Relaxed surfaces of SiHg4Se6 (C222)

Miller indices refer to the conventional cell with roughly a = 5.8 Å, b = 18.0 Å, c = 5.8 Å. A slab's termination, or an adsorbate's site, needn't be the most stable one. Unless it was free, the lattice is the bulk crystal's, which may come from another functional.

A (010) slab (8 Hg, 12 Se and 2 Si atoms), relaxed in r2SCAN+rVV10 with the first 11 atoms held:
22
Lattice="6.0323 0 0 0 6.1117 0 0 0 30.5544" pbc="T T F"
Se 1.468 1.429 11.662
Se 4.564 4.683 11.662
Si 0 0 12.682
Se 4.564 1.429 13.702
Se 1.468 4.683 13.702
Hg 0 3.056 15.173
Hg 3.016 0 15.382
Se 1.508 1.612 16.838
Se 4.524 4.5 16.838
Hg 0 0 18.294
Hg 3.016 3.056 18.503
Hg 0 0 8.308
Se 4.324 1.765 8.439
Se 1.709 4.346 8.439
Hg 3.016 0 9.999
Hg 0 3.056 10.123
Se 4.464 1.426 19.978
Se 1.568 4.686 19.978
Si 3.016 0 21.064
Se 1.498 1.136 22.319
Se 4.534 4.976 22.319
Hg 3.016 3.056 22.496
